Relaxed surfaces of NiSb2O6 (P-31m)

Miller indices refer to the conventional cell with roughly a = 5.2 Å, c = 4.5 Å. A slab's termination, or an adsorbate's site, needn't be the most stable one. Unless it was free, the lattice is the bulk crystal's, which may come from another functional.

A (0001) slab (8 Ni, 48 O and 16 Sb atoms, net moment 8 μB), relaxed in r2SCAN+U:
72
Lattice="5.1739 8.9614 0 -5.1739 8.9614 0 0 0 23.1595" pbc="T T F"
O -1.202 6.741 8.072
Ni -0.201 8.504 8.076
O -1.202 15.702 8.072
Ni -0.201 17.465 8.076
O 0.591 4.378 8.17
O -3.971 7.277 8.23
O 1.203 7.277 8.23
O 0.591 13.34 8.17
O 0.739 1.337 8.348
O -1.949 9.056 8.285
O 3.225 9.055 8.286
O 0.739 10.299 8.348
O -1.807 11.755 8.257
O 3.366 11.755 8.257
Sb -0.161 11.894 9.25
Sb -0.161 2.933 9.25
Sb 0.132 5.891 9.273
Sb 0.132 14.852 9.274
Sb -2.716 10.481 9.399
Sb 2.458 10.48 9.399
Sb -2.454 7.496 9.459
Sb 2.719 7.496 9.459
O -0.874 4.525 10.31
O -3.356 5.957 10.333
O 1.818 5.957 10.333
O -0.874 13.487 10.31
O 1.514 2.922 10.383
O 1.514 11.884 10.383
O -0.756 7.365 10.473
O -3.362 8.916 10.494
O 1.813 8.916 10.494
O -1.002 10.514 10.456
O 4.172 10.514 10.456
O -0.756 16.326 10.473
Ni -2.579 13.421 11.54
Ni 2.595 13.421 11.539
Ni -0.015 8.985 11.63
Ni 5.159 8.985 11.63
O -1.592 2.93 12.713
O 0.767 4.527 12.675
O -1.839 6.079 12.696
O 3.334 6.079 12.697
O -1.592 11.891 12.714
O 0.767 13.489 12.675
O 0.761 7.486 12.837
O -4.109 10.521 12.786
O 1.065 10.521 12.786
O 0.761 16.448 12.837
O -1.721 8.918 12.859
O 3.453 8.917 12.86
Sb -0.14 5.947 13.71
Sb -0.14 14.909 13.71
Sb 0.121 2.963 13.771
Sb 0.121 11.924 13.771
Sb -2.727 7.553 13.895
Sb 2.446 7.553 13.896
Sb -2.434 10.511 13.919
Sb 2.74 10.51 13.919
O -3.334 12.105 14.822
O 1.84 12.105 14.822
O -0.788 1.688 14.912
O -0.645 4.388 14.884
O 1.376 6.166 14.939
O -0.787 10.649 14.912
O -0.645 13.349 14.884
O 1.376 15.128 14.938
O -3.186 9.065 14.998
O 1.988 9.065 14.999
Ni -2.394 4.94 15.094
Ni 2.78 4.94 15.095
O -1.393 6.702 15.097
O 3.781 6.702 15.097

A (0001) slab with H2O added as an adsorbate (2 H, 8 Ni, 49 O and 16 Sb atoms, net moment 2 μB), relaxed in r2SCAN+U with the first 22 atoms held:
75
Lattice="5.1739 8.9614 0 -5.1739 8.9614 0 0 0 23.1595" pbc="T T F"
Ni 5.149 8.962 6.546
Ni -0.024 8.962 6.551
O 0.644 4.481 6.986
O -1.607 6.246 6.976
O 3.567 6.247 6.975
O -4.22 7.392 7.014
O 0.954 7.391 7.013
O -1.872 8.962 7.02
O 3.302 8.962 7.02
O -4.22 10.532 7.013
O 0.955 10.533 7.013
O -1.607 11.678 6.975
O 3.567 11.677 6.975
O 0.645 13.443 6.987
Sb -0.023 3.016 8.058
Sb -0.023 5.946 8.058
Sb -0.023 11.978 8.058
Sb -0.023 14.908 8.058
Sb -2.562 7.442 8.153
Sb 2.612 7.442 8.153
Sb -2.562 10.482 8.152
Sb 2.612 10.481 8.153
O 1.664 2.935 9.144
O 1.665 6.023 9.141
O 1.661 11.895 9.145
O 1.663 14.989 9.143
O -0.854 1.538 9.179
O -0.847 4.481 9.152
O -0.852 7.427 9.178
O -3.364 8.962 9.16
O 1.802 8.962 9.155
O -0.856 10.503 9.183
O -0.84 13.441 9.159
O -0.85 16.391 9.173
Ni 2.573 4.486 10.3
Ni 2.573 13.444 10.294
Ni -5.17 8.954 10.366
Ni 0.005 8.963 10.367
O 0.744 4.441 11.474
O -1.721 6.024 11.483
O 3.48 6.031 11.456
O -4.219 7.437 11.531
O 0.93 7.387 11.516
O -1.737 8.987 11.518
O 3.398 8.954 11.494
O -4.277 10.488 11.514
O 0.875 10.512 11.539
O -1.747 11.913 11.5
O 3.397 11.883 11.482
O 0.802 13.463 11.495
Sb -0.073 2.94 12.501
Sb -0.009 5.963 12.503
Sb -0.033 11.975 12.507
Sb -0.004 14.986 12.521
Sb -2.527 7.504 12.613
Sb 2.619 7.462 12.593
Sb -2.597 10.446 12.591
Sb 2.566 10.397 12.607
O -0.745 4.465 13.634
O 1.698 5.926 13.589
O -0.666 13.491 13.647
O 1.544 2.882 13.657
O -0.932 7.191 13.682
O 1.909 8.915 13.667
O -3.188 8.973 13.699
O 4.149 10.704 13.685
O -0.993 10.754 13.706
O 1.609 11.856 13.661
O 1.662 15.036 13.659
O -0.96 16.206 13.67
Ni 2.588 13.434 14.109
Ni -2.605 13.382 14.299
H -1.406 11.528 14.995
O -1.929 12.187 15.573
H -2.676 11.665 15.901

A (0001) slab with H2O added as an adsorbate (2 H, 8 Ni, 49 O and 16 Sb atoms), relaxed in r2SCAN+U with the first 22 atoms held:
75
Lattice="5.1739 8.9614 0 -5.1739 8.9614 0 0 0 23.1595" pbc="T T F"
Ni 5.149 8.962 6.546
Ni -0.024 8.962 6.551
O 0.644 4.481 6.986
O -1.607 6.246 6.976
O 3.567 6.247 6.975
O -4.22 7.392 7.014
O 0.954 7.391 7.013
O -1.872 8.962 7.02
O 3.302 8.962 7.02
O -4.22 10.532 7.013
O 0.955 10.533 7.013
O -1.607 11.678 6.975
O 3.567 11.677 6.975
O 0.645 13.443 6.987
Sb -0.023 3.016 8.058
Sb -0.023 5.946 8.058
Sb -0.023 11.978 8.058
Sb -0.023 14.908 8.058
Sb -2.562 7.442 8.153
Sb 2.612 7.442 8.153
Sb -2.562 10.482 8.152
Sb 2.612 10.481 8.153
O 1.664 2.938 9.143
O 1.663 6.027 9.144
O 1.662 11.897 9.144
O 1.663 14.989 9.144
O -0.855 1.538 9.179
O -0.843 4.481 9.155
O -0.853 7.423 9.18
O -3.365 8.962 9.159
O 1.806 8.961 9.158
O -0.851 10.496 9.175
O -0.842 13.442 9.158
O -0.852 16.387 9.177
Ni 2.571 4.487 10.298
Ni 2.576 13.446 10.295
Ni -5.171 8.957 10.366
Ni 0.009 8.957 10.366
O 0.762 4.481 11.491
O -1.732 6.02 11.494
O 3.44 6.031 11.471
O -4.25 7.423 11.528
O 0.917 7.416 11.53
O -1.745 8.964 11.514
O 3.415 8.955 11.51
O -4.267 10.494 11.504
O 0.908 10.499 11.529
O -1.727 11.883 11.466
O 3.426 11.9 11.484
O 0.79 13.45 11.492
Sb -0.033 2.96 12.499
Sb -0.02 5.994 12.523
Sb -0.027 11.938 12.492
Sb -0.033 14.962 12.507
Sb -2.564 7.495 12.612
Sb 2.603 7.484 12.616
Sb -2.582 10.433 12.584
Sb 2.602 10.419 12.607
O 1.619 2.905 13.614
O -0.72 4.473 13.648
O 1.62 11.867 13.65
O -0.721 13.442 13.607
O -0.987 1.765 13.686
O 1.639 6.032 13.651
O -0.983 7.192 13.7
O -3.218 8.972 13.685
O 1.937 8.957 13.686
O -0.989 10.74 13.701
O 1.626 15.015 13.654
O -0.98 16.16 13.692
Ni -2.571 4.479 14.099
Ni -2.567 13.433 14.31
H -1.406 11.553 15.174
O -1.868 12.209 15.766
H -2.561 11.693 16.195

A (0001) slab with NH3 added as an adsorbate (3 H, 1 N, 8 Ni, 48 O and 16 Sb atoms, net moment 2 μB), relaxed in r2SCAN+U with the first 22 atoms held:
76
Lattice="5.1739 8.9614 0 -5.1739 8.9614 0 0 0 23.1595" pbc="T T F"
Ni 5.149 8.962 6.546
Ni -0.024 8.962 6.551
O 0.644 4.481 6.986
O -1.607 6.246 6.976
O 3.567 6.247 6.975
O -4.22 7.392 7.014
O 0.954 7.391 7.013
O -1.872 8.962 7.02
O 3.302 8.962 7.02
O -4.22 10.532 7.013
O 0.955 10.533 7.013
O -1.607 11.678 6.975
O 3.567 11.677 6.975
O 0.645 13.443 6.987
Sb -0.023 3.016 8.058
Sb -0.023 5.946 8.058
Sb -0.023 11.978 8.058
Sb -0.023 14.908 8.058
Sb -2.562 7.442 8.153
Sb 2.612 7.442 8.153
Sb -2.562 10.482 8.152
Sb 2.612 10.481 8.153
O 1.663 2.935 9.144
O 1.665 6.023 9.142
O 1.662 11.896 9.144
O 1.663 14.989 9.144
O -0.854 1.539 9.18
O -0.847 4.481 9.152
O -0.853 7.426 9.179
O -3.366 8.962 9.158
O 1.802 8.962 9.156
O -0.856 10.504 9.183
O -0.839 13.442 9.16
O -0.851 16.391 9.174
Ni 2.574 4.484 10.3
Ni 2.573 13.442 10.294
Ni -5.168 8.956 10.366
Ni 0.005 8.966 10.367
O 0.747 4.441 11.475
O -1.725 6.019 11.482
O 3.48 6.03 11.459
O -4.226 7.431 11.531
O 0.928 7.396 11.507
O -1.748 8.982 11.507
O 3.404 8.959 11.495
O -4.275 10.486 11.517
O 0.887 10.52 11.53
O -1.751 11.92 11.501
O 3.406 11.891 11.489
O 0.795 13.458 11.508
Sb -0.061 2.94 12.511
Sb -0.007 5.968 12.493
Sb -0.041 11.965 12.513
Sb -0.009 14.984 12.527
Sb -2.531 7.503 12.606
Sb 2.618 7.468 12.587
Sb -2.593 10.443 12.596
Sb 2.571 10.404 12.604
O -0.732 4.472 13.637
O 1.694 5.942 13.575
O 1.554 2.874 13.667
O -0.934 7.191 13.675
O 1.914 8.921 13.665
O -3.192 8.965 13.698
O -0.979 10.717 13.678
O 4.147 10.71 13.693
O 1.608 11.857 13.668
O -0.668 13.49 13.668
O 1.661 15.036 13.663
O -0.966 16.203 13.677
Ni -2.577 4.472 14.084
Ni -2.595 13.401 14.309
H -1.441 11.512 15.18
N -1.965 12.258 15.672
H -2.738 11.832 16.173
H -1.352 12.738 16.322

A (0001) slab with NH3 added as an adsorbate (3 H, 1 N, 8 Ni, 48 O and 16 Sb atoms), relaxed in r2SCAN+U with the first 22 atoms held:
76
Lattice="5.1739 8.9614 0 -5.1739 8.9614 0 0 0 23.1595" pbc="T T F"
Ni 5.149 8.962 6.546
Ni -0.024 8.962 6.551
O 0.644 4.481 6.986
O -1.607 6.246 6.976
O 3.567 6.247 6.975
O -4.22 7.392 7.014
O 0.954 7.391 7.013
O -1.872 8.962 7.02
O 3.302 8.962 7.02
O -4.22 10.532 7.013
O 0.955 10.533 7.013
O -1.607 11.678 6.975
O 3.567 11.677 6.975
O 0.645 13.443 6.987
Sb -0.023 3.016 8.058
Sb -0.023 5.946 8.058
Sb -0.023 11.978 8.058
Sb -0.023 14.908 8.058
Sb -2.562 7.442 8.153
Sb 2.612 7.442 8.153
Sb -2.562 10.482 8.152
Sb 2.612 10.481 8.153
O 1.664 2.937 9.143
O 1.663 6.027 9.143
O 1.663 11.897 9.143
O 1.663 14.989 9.144
O -0.855 1.539 9.18
O -0.843 4.481 9.155
O -0.854 7.423 9.18
O -3.367 8.962 9.158
O 1.806 8.962 9.158
O -0.852 10.497 9.175
O -0.841 13.443 9.159
O -0.853 16.388 9.177
Ni 2.572 4.485 10.299
Ni 2.575 13.444 10.295
Ni -5.169 8.959 10.366
Ni 0.009 8.961 10.365
O 0.766 4.483 11.49
O -1.737 6.018 11.49
O 3.44 6.031 11.471
O -4.257 7.42 11.528
O 0.916 7.423 11.521
O -1.752 8.961 11.506
O 3.421 8.958 11.51
O -4.264 10.495 11.507
O 0.917 10.505 11.523
O -1.729 11.888 11.467
O 3.434 11.906 11.489
O 0.79 13.446 11.496
Sb -0.023 2.961 12.504
Sb -0.022 6 12.512
Sb -0.031 11.932 12.497
Sb -0.036 14.957 12.509
Sb -2.568 7.497 12.606
Sb 2.603 7.489 12.609
Sb -2.576 10.433 12.589
Sb 2.606 10.424 12.605
O 1.627 2.903 13.623
O -0.712 4.479 13.647
O 1.632 6.047 13.642
O -0.714 13.439 13.62
O -0.985 1.769 13.689
O -0.986 7.193 13.693
O -3.224 8.969 13.683
O 1.942 8.961 13.684
O -0.978 10.716 13.683
O 1.622 11.867 13.655
O 1.626 15.016 13.654
O -0.985 16.155 13.694
Ni -2.564 4.481 14.077
Ni -2.575 13.455 14.324
H -1.46 11.588 15.404
N -1.975 12.332 15.891
H -2.731 11.891 16.402
H -1.348 12.771 16.555

A (0001) slab (8 Ni, 48 O and 16 Sb atoms), relaxed in r2SCAN+U with the first 22 atoms held:
72
Lattice="5.1739 8.9614 0 -5.1739 8.9614 0 0 0 23.1595" pbc="T T F"
Ni 5.149 8.962 6.546
Ni -0.024 8.962 6.551
O 0.644 4.481 6.986
O -1.607 6.246 6.976
O 3.567 6.247 6.975
O -4.22 7.392 7.014
O 0.954 7.391 7.013
O -1.872 8.962 7.02
O 3.302 8.962 7.02
O -4.22 10.532 7.013
O 0.955 10.533 7.013
O -1.607 11.678 6.975
O 3.567 11.677 6.975
O 0.645 13.443 6.987
Sb -0.023 3.016 8.058
Sb -0.023 5.946 8.058
Sb -0.023 11.978 8.058
Sb -0.023 14.908 8.058
Sb -2.562 7.442 8.153
Sb 2.612 7.442 8.153
Sb -2.562 10.482 8.152
Sb 2.612 10.481 8.153
O 1.663 2.937 9.143
O 1.663 6.026 9.143
O 1.663 11.898 9.142
O 1.663 14.988 9.143
O -0.854 1.538 9.179
O -0.84 4.481 9.158
O -0.853 7.424 9.179
O -3.367 8.962 9.157
O 1.805 8.962 9.156
O -0.854 10.5 9.179
O -0.84 13.443 9.158
O -0.854 16.385 9.18
Ni 2.573 4.481 10.294
Ni 2.573 13.442 10.295
Ni -5.168 8.962 10.367
Ni 0.006 8.961 10.367
O 0.773 4.481 11.504
O -1.742 6.018 11.483
O 3.433 6.019 11.482
O -4.258 7.418 11.519
O 0.916 7.417 11.519
O -1.754 8.961 11.504
O 3.42 8.962 11.504
O -4.258 10.506 11.519
O 0.916 10.506 11.519
O -1.741 11.904 11.482
O 3.432 11.905 11.483
O 0.773 13.442 11.505
Sb -0.033 2.961 12.509
Sb -0.034 6.001 12.509
Sb -0.033 11.922 12.509
Sb -0.033 14.962 12.509
Sb -2.572 7.497 12.604
Sb 2.603 7.497 12.604
Sb -2.571 10.427 12.604
Sb 2.602 10.427 12.604
O 1.625 2.91 13.649
O -0.722 4.481 13.642
O 1.624 6.052 13.649
O 1.625 11.871 13.649
O -0.723 13.442 13.642
O 1.624 15.013 13.649
O -0.988 1.765 13.687
O -0.988 7.197 13.687
O -3.239 8.962 13.676
O 1.934 8.962 13.675
O -0.986 10.724 13.687
O -0.987 16.159 13.686
Ni -2.569 4.481 14.112
Ni -2.571 13.443 14.111
